Relaxed surfaces of Lu3CoC4 (Immm)

Miller indices refer to the conventional cell with roughly a = 3.6 Å, b = 4.5 Å, c = 12.6 Å. A slab's termination, or an adsorbate's site, needn't be the most stable one. Unless it was free, the lattice is the bulk crystal's, which may come from another functional.

A (001) slab (16 C, 4 Co and 12 Lu atoms), relaxed in r2SCAN:
32
Lattice="5.7218 0 0 -1.2664 5.5777 0 0 0 26.081" pbc="T T F"
Lu 1.114 1.394 7.634
Lu 3.342 4.183 7.634
C 4.523 0.957 8.328
C 3.426 1.832 8.328
C 1.029 3.746 8.328
C -0.068 4.621 8.328
Co 0 0 9.908
Lu 2.861 0 9.932
Lu -0.633 2.789 9.932
Co 2.228 2.789 9.908
C 4.54 0.946 11.485
C 3.41 1.843 11.485
C 1.046 3.735 11.485
C -0.084 4.632 11.485
Lu 1.114 1.394 12.226
Lu 3.342 4.183 12.226
Lu 3.975 1.394 13.855
Lu 0.481 4.183 13.855
C 1.679 0.946 14.596
C 0.549 1.843 14.596
C 3.907 3.735 14.596
C 2.777 4.632 14.596
Lu 0 0 16.149
Lu 2.228 2.789 16.149
Co 2.861 0 16.173
Co -0.633 2.789 16.173
C 1.662 0.957 17.753
C 0.565 1.832 17.753
C 3.89 3.746 17.753
C 2.793 4.621 17.753
Lu 3.975 1.394 18.447
Lu 0.481 4.183 18.447

A (112) slab (24 C, 6 Co and 18 Lu atoms), relaxed in r2SCAN:
48
Lattice="5.7218 0 0 -0.6332 6.8179 0 0 0 30.0765" pbc="T T F"
C 0.916 5.818 8.187
C -0.144 6.617 8.302
Lu 3.304 5.276 8.365
Lu 2.392 1.232 8.651
Co 5.068 1.108 8.839
C 4.01 2.987 8.986
Lu 0.503 3.673 9.09
C 2.758 3.325 9.663
C 3.856 0.066 10.153
Lu -0.127 6.42 10.882
C 2.78 0.48 11.04
Co 1.544 2.233 11.179
Lu 4.403 2.287 11.289
C 0.382 4.074 11.435
Lu 2.692 4.953 11.556
C 4.979 4.453 12.299
C 0.41 1.243 12.692
Lu 2.698 0.733 13.456
C 4.994 1.62 13.542
Lu 0.96 3.41 13.744
Co 3.819 3.436 13.805
C 2.641 5.203 14.014
Lu 4.927 6.099 14.095
C 1.493 5.568 14.842
C 2.656 2.421 15.248
Lu 4.944 1.891 15.995
C 1.508 2.786 16.075
Co 0.33 4.554 16.285
Lu 3.189 4.579 16.346
C 4.877 6.37 16.548
Lu 2.084 0.439 16.634
C 3.739 6.746 17.398
C 4.892 3.537 17.791
Lu 1.457 3.036 18.533
C 3.767 3.915 18.654
Lu -0.254 5.702 18.801
Co 2.605 5.757 18.91
C 2.002 0.691 19.05
Lu 4.276 1.569 19.208
C 0.926 1.106 19.937
C 1.391 4.664 20.426
Lu 3.646 4.316 21
C 0.139 5.002 21.103
Co 5.436 0.063 21.251
Lu 1.757 6.758 21.439
Lu 0.846 2.713 21.724
C 4.293 1.372 21.788
C 3.233 2.171 21.902

A (110) slab (16 C, 4 Co and 12 Lu atoms, net moment 0.7 μB), relaxed in r2SCAN with the first 12 atoms held:
32
Lattice="5.7197 0 0 -2.8598 6.2214 0 0 0 25.4622" pbc="T T F"
C 3.909 1.541 11.347
C 1.049 4.68 11.347
Lu 0.48 2.31 11.805
Lu 3.34 3.912 11.805
C 2.77 1.541 12.262
C -0.089 4.68 12.262
Co 1.593 0 13.2
Lu 4.453 0 13.2
C 0.415 1.541 14.137
C 3.275 4.68 14.137
Lu 2.706 2.31 14.595
Lu -0.154 3.912 14.595
Lu 0.239 0 7.636
Co 2.897 0 7.961
C 1.782 1.54 8.654
C -1.078 4.682 8.654
Lu 4.03 2.327 9.016
Lu 1.17 3.895 9.016
C 0.559 1.568 9.427
C 3.419 4.653 9.427
Co 5.012 0 10.302
Lu 2.192 0 10.505
C -0.697 1.554 15.085
C 2.163 4.667 15.085
Lu 0.992 0 15.962
Co 3.823 0 16.01
C 2.696 1.531 16.951
C -0.164 4.691 16.951
C 1.478 1.777 17.424
Lu -0.775 2.181 17.371
Lu 2.085 4.04 17.371
C -1.382 4.444 17.424

A (114) slab (24 C, 6 Co and 18 Lu atoms), relaxed in r2SCAN:
48
Lattice="5.7197 0 0 -1.593 8.3571 0 0 0 26.6322" pbc="T T F"
Lu 4.837 3.816 7.679
C 2.615 4.872 7.878
C 1.589 4.026 8.103
Lu 0.82 6.369 8.052
C -1.012 7.867 8.226
C 1.682 0.253 8.3
Co 3.613 6.382 8.3
Lu 4.002 0.689 8.567
Lu 1.23 2.1 9.662
C 4.639 2.786 9.816
C 2.319 7.027 9.866
Co -0.038 4.716 10.158
Lu 2.915 4.592 10.296
C 3.475 2.212 10.459
C 1.241 6.364 10.543
Lu -1.034 7.277 10.69
Lu 3.369 0.126 11.76
C 1.065 1.009 11.918
C 4.543 5.18 11.966
Co 2.262 2.717 12.33
Lu 5.115 2.787 12.252
C -0.053 0.382 12.588
C 3.416 4.551 12.656
Lu 1.121 5.404 12.795
Lu 3.964 6.626 13.841
C 1.012 3.292 14.049
C 1.669 7.479 13.98
Co 4.417 0.957 14.307
Lu 1.563 0.887 14.385
C -0.107 2.664 14.719
C 0.542 6.85 14.67
Lu 3.309 3.548 14.877
Lu 0.4 4.753 15.946
C 3.844 5.666 16.094
C 3.204 1.462 16.178
Lu 2.17 7.438 16.341
Co -0.596 7.315 16.479
C 2.039 0.888 16.82
C 2.766 5.003 16.77
Lu -0.271 1.573 16.974
Lu 2.676 2.984 18.07
C 4.997 3.421 18.336
Co 1.473 5.649 18.337
C 0.378 4.163 18.411
C 3.497 8.005 18.534
Lu 4.266 5.661 18.585
C 2.47 7.159 18.759
Lu 0.249 8.214 18.957
